Relaxed structures: KLiCd3O4

In KLiCd3O4, one O atom in 12 (site 1 of 4) was replaced by N, P or S. All runs used one cell of 27 atoms, in which the atoms and the lattice relaxed.

KLiCd3O4 (Cm), relaxed in PBEsol:
{"group": "Cm", "cell": {"a": 11.767, "b": 3.594, "c": 8.593, "beta": 132.51}, "sites": [["Cd", "2a", 0.1798, 0, 0.8245], ["Cd", "2a", 0.1881, 0.5, 0.4787], ["Cd", "2a", 0.3703, 0.5, 0.2589], ["K", "2a", 0.4981, 0.5, 0.9969], ["Li", "2a", 0.4321, 0, 0.651], ["O", "2a", 0.1418, 0.5, 0.9328], ["O", "2a", 0.2731, 0, 0.6787], ["O", "2a", 0.4036, 0.5, 0.5348], ["O", "2a", 0.4493, 0, 0.1951]]}

KLiCd3O4 (Cm), relaxed in r2SCAN:
{"group": "Cm", "cell": {"a": 11.82, "b": 3.609, "c": 8.622, "beta": 132.62}, "sites": [["Cd", "2a", 0.1803, 0, 0.8253], ["Cd", "2a", 0.1885, 0.5, 0.4775], ["Cd", "2a", 0.3706, 0.5, 0.2593], ["K", "2a", 0.4977, 0.5, 0.9959], ["Li", "2a", 0.4326, 0, 0.6535], ["O", "2a", 0.1418, 0.5, 0.9328], ["O", "2a", 0.2717, 0, 0.6765], ["O", "2a", 0.4042, 0.5, 0.5359], ["O", "2a", 0.4488, 0, 0.1948]]}

N substituting for O (site 1 of 4) in KLiCd3O4 (Cm), 1 in 12, spin-polarized, relaxed in HSE06:
27
Lattice="5.9543 -5.458 -0.0434 5.9543 5.458 -0.0434 0.0434 -5.458 6.3595" pbc="T T T"
O 3.85 -3.639 0.444
O 9.831 -1.807 0.351
O 3.876 -0.012 0.394
Cd 8.788 -3.639 1.01
Cd 2.785 -1.802 1.1
Cd 8.74 -0.017 1.057
O 0.823 -1.843 2.032
O 6.777 0.024 1.988
N 6.927 -3.639 2.114
Li 10.653 -1.835 2.133
Li 4.699 0.015 2.177
Li 4.581 -3.639 2.279
O 10.322 -3.639 2.933
O 4.325 -5.478 2.952
O 4.325 -1.799 2.952
Cd 6.559 -5.496 3.227
Cd 6.559 -1.782 3.227
Cd 6.573 1.819 3.245
Cd 3.094 -5.47 4.696
Cd 9.051 -3.639 4.66
Cd 3.094 -1.807 4.696
O 7.757 -5.461 5.026
O 7.757 -1.816 5.026
O 1.823 -3.639 5.062
K 5.989 -7.243 6.308
K 6.022 -3.639 6.307
K 5.989 -0.034 6.308

N substituting for O (site 1 of 4) in KLiCd3O4 (Cm), 1 in 12, spin-polarized, relaxed in PBEsol:
27
Lattice="5.9016 -5.4284 -0.0529 5.9016 5.4284 -0.0529 0.0324 -5.4284 6.316" pbc="T T T"
O 9.751 -1.807 0.331
O 3.844 -3.619 0.419
O 3.849 -0.003 0.384
Cd 8.67 -3.619 1.015
Cd 8.656 -0.014 1.026
Cd 2.755 -1.795 1.079
O 6.695 0.028 1.946
O 0.793 -1.838 1.999
N 6.803 -3.619 2.073
Li 10.549 -1.825 2.116
Li 4.648 0.016 2.169
Li 4.582 -3.619 2.255
O 4.281 -5.457 2.913
O 10.232 -3.619 2.886
O 4.281 -1.781 2.913
Cd 6.536 -5.461 3.184
Cd 6.536 -1.777 3.184
Cd 6.537 1.809 3.224
Cd 8.967 -3.619 4.601
Cd 3.069 -5.432 4.653
Cd 3.069 -1.806 4.653
O 7.672 -5.433 5.016
O 7.672 -1.805 5.016
O 1.786 -3.619 5.076
K 5.916 -7.206 6.241
K 5.934 -3.619 6.246
K 5.916 -0.032 6.241

N substituting for O (site 1 of 4) in KLiCd3O4 (Cm), 1 in 12, spin-polarized, relaxed in r2SCAN:
27
Lattice="5.9306 -5.4493 -0.0556 5.9306 5.4493 -0.0556 0.0299 -5.4493 6.3361" pbc="T T T"
O 9.807 -1.808 0.32
O 3.865 -3.633 0.423
O 3.876 -0.008 0.376
Cd 8.728 -3.633 0.979
Cd 8.69 -0.016 1.013
Cd 2.76 -1.801 1.068
O 0.8 -1.842 2.02
O 6.731 0.026 1.964
N 6.872 -3.633 2.099
Li 10.607 -1.832 2.098
Li 4.676 0.016 2.153
Li 4.579 -3.633 2.254
O 4.299 -5.475 2.911
O 10.271 -3.633 2.88
O 4.299 -1.791 2.911
Cd 6.539 -5.492 3.219
Cd 6.539 -1.773 3.219
Cd 6.551 1.816 3.235
Cd 9.013 -3.633 4.613
Cd 3.079 -5.459 4.66
Cd 3.079 -1.807 4.66
O 7.715 -5.452 5.037
O 7.715 -1.814 5.037
O 1.799 -3.633 5.085
K 5.946 -7.237 6.275
K 5.968 -3.633 6.27
K 5.946 -0.029 6.275

P substituting for O (site 1 of 4) in KLiCd3O4 (Cm), 1 in 12, spin-polarized, relaxed in HSE06:
27
Lattice="6.0351 -5.5645 -0.1152 6.0351 5.5645 -0.1152 -0.0317 -5.5645 6.4162" pbc="T T T"
K 11.992 -0.072 -0.205
K 5.957 -1.783 -0.09
O 10.034 -1.817 0.175
O 3.999 -0.038 0.29
O 3.779 -3.71 0.435
Cd 2.984 1.855 0.67
Cd 8.809 -0.073 0.916
Cd 2.774 -1.782 1.031
O 6.864 0.068 1.944
Li 10.709 -1.942 2.02
O 0.829 -1.923 2.059
Li 4.674 0.087 2.135
P 7.225 -3.71 2.187
Li 4.42 -3.71 2.283
O 4.325 -5.649 2.899
O 4.325 -1.771 2.899
O 10.48 -3.71 2.96
Cd 6.643 1.855 3.203
Cd 6.526 -5.802 3.289
Cd 6.526 -1.617 3.289
Cd 3.097 -5.657 4.64
Cd 9.049 -3.71 4.591
Cd 3.097 -1.762 4.64
O 1.971 -3.71 4.974
O 7.798 -5.629 5.079
O 7.798 -1.79 5.079
K 6.13 -3.71 6.291

P substituting for O (site 1 of 4) in KLiCd3O4 (Cm), 1 in 12, spin-polarized, relaxed in PBEsol:
27
Lattice="5.9581 -5.5307 -0.0984 5.9581 5.5307 -0.0984 -0.014 -5.5307 6.3901" pbc="T T T"
K 5.892 -1.82 -0.05
K 11.85 -0.023 -0.149
O 9.929 -1.812 0.177
O 3.971 -0.032 0.275
O 3.759 -3.687 0.392
Cd 2.923 1.844 0.683
Cd 8.687 -0.076 0.918
Cd 2.729 -1.768 1.016
O 6.74 0.078 1.933
O 0.782 -1.921 2.031
Li 10.579 -1.93 2.023
Li 4.621 0.087 2.121
Li 4.373 -3.687 2.275
P 7.257 -3.687 2.353
O 4.27 -5.601 2.849
O 4.27 -1.773 2.849
O 10.355 -3.687 2.95
Cd 6.581 1.844 3.226
Cd 6.46 -5.792 3.312
Cd 6.46 -1.582 3.312
Cd 3.087 -5.63 4.615
Cd 8.901 -3.687 4.573
Cd 3.087 -1.745 4.615
O 1.946 -3.687 4.991
O 7.691 -5.623 5.14
O 7.691 -1.751 5.14
K 6.042 -3.687 6.269

P substituting for O (site 1 of 4) in KLiCd3O4 (Cm), 1 in 12, spin-polarized, relaxed in r2SCAN:
27
Lattice="5.997 -5.5536 -0.0975 5.997 5.5536 -0.0975 -0.013 -5.5536 6.4003" pbc="T T T"
K 11.928 -0.032 -0.164
K 5.931 -1.82 -0.066
O 9.997 -1.818 0.183
O 4 -0.033 0.281
O 3.784 -3.702 0.416
Cd 2.976 1.851 0.714
Cd 8.748 -0.077 0.928
Cd 2.751 -1.774 1.025
O 0.795 -1.921 2.048
Li 10.673 -1.927 2.019
O 6.792 0.07 1.95
Li 4.676 0.076 2.116
Li 4.405 -3.702 2.276
P 7.214 -3.702 2.276
O 4.293 -5.631 2.865
O 10.409 -3.702 2.935
O 4.293 -1.773 2.865
Cd 6.612 1.851 3.228
Cd 6.492 -5.809 3.333
Cd 6.492 -1.596 3.333
Cd 3.096 -5.637 4.632
Cd 8.991 -3.702 4.59
Cd 3.096 -1.768 4.632
O 1.937 -3.702 5.013
O 7.758 -5.628 5.133
O 7.758 -1.777 5.133
K 6.098 -3.702 6.287

S substituting for O (site 1 of 4) in KLiCd3O4 (Cm), 1 in 12, relaxed in HSE06:
27
Lattice="6.0467 -5.546 -0.0816 6.0467 5.546 -0.0816 0.0036 -5.546 6.3637" pbc="T T T"
K 6.18 1.849 -0.082
O 10.036 -1.807 0.263
O 3.989 -0.042 0.344
O 3.758 -3.697 0.416
Cd 3.074 1.849 0.89
Cd 2.784 -1.795 1.041
Cd 8.831 -0.053 0.959
O 0.838 -1.89 2.048
O 6.885 0.041 1.966
S 7.051 -3.697 2.065
Li 10.799 -1.877 2.061
Li 4.752 0.028 2.143
Li 4.53 -3.697 2.22
O 4.378 -5.607 2.925
O 10.514 -3.697 2.899
O 4.378 -1.787 2.925
Cd 6.667 1.849 3.214
Cd 6.561 -5.762 3.331
Cd 6.561 -1.632 3.331
Cd 9.092 -3.697 4.542
Cd 3.117 -5.578 4.649
Cd 3.116 -1.816 4.649
O 7.862 -5.593 5.044
O 1.929 -3.697 5.001
O 7.862 -1.802 5.044
K 12.018 -5.58 6.194
K 5.971 -7.361 6.275

S substituting for O (site 1 of 4) in KLiCd3O4 (Cm), 1 in 12, relaxed in PBEsol:
27
Lattice="5.9892 -5.5072 -0.0784 5.9892 5.5072 -0.0784 0.0066 -5.5072 6.3389" pbc="T T T"
K 5.921 -1.823 -0.067
K 11.91 -0.012 -0.146
O 9.964 -1.794 0.243
O 3.975 -0.042 0.321
O 3.766 -3.671 0.394
Cd 8.744 -0.051 0.949
Cd 3.023 1.836 0.861
Cd 2.755 -1.784 1.027
O 6.801 0.048 1.94
O 0.811 -1.884 2.018
S 7.015 -3.671 2.128
Li 10.687 -1.875 2.055
Li 4.698 0.039 2.133
Li 4.488 -3.671 2.228
O 4.33 -5.566 2.884
O 10.408 -3.671 2.872
O 4.33 -1.776 2.884
Cd 6.61 1.836 3.224
Cd 6.505 -5.751 3.344
Cd 6.505 -1.592 3.344
Cd 9.002 -3.671 4.516
Cd 3.096 -5.548 4.617
Cd 3.096 -1.795 4.617
O 1.898 -3.671 5.027
O 7.778 -5.555 5.069
O 7.778 -1.788 5.069
K 6.114 -3.671 6.252

S substituting for O (site 1 of 4) in KLiCd3O4 (Cm), 1 in 12, relaxed in r2SCAN:
27
Lattice="6.0204 -5.5337 -0.0769 6.0204 5.5337 -0.0769 0.0083 -5.5337 6.347" pbc="T T T"
K 5.951 -1.836 -0.062
K 11.971 -0.008 -0.139
K 6.142 1.845 -0.078
O 10.02 -1.806 0.242
O 4 -0.039 0.319
O 3.779 -3.689 0.396
Cd 8.789 -0.056 0.949
Cd 3.049 1.845 0.865
Cd 2.769 -1.788 1.026
O 0.82 -1.887 2.038
Li 10.76 -1.883 2.042
O 6.84 0.043 1.961
S 7.056 -3.689 2.145
Li 4.74 0.038 2.119
Li 4.521 -3.689 2.211
O 4.348 -5.596 2.88
O 10.468 -3.689 2.87
O 4.348 -1.782 2.88
Cd 6.642 1.845 3.23
Cd 6.517 -5.779 3.368
Cd 6.517 -1.599 3.368
Cd 9.047 -3.689 4.521
Cd 3.108 -5.572 4.623
Cd 3.108 -1.806 4.623
O 1.91 -3.689 5.034
O 7.821 -5.587 5.078
O 7.821 -1.791 5.078
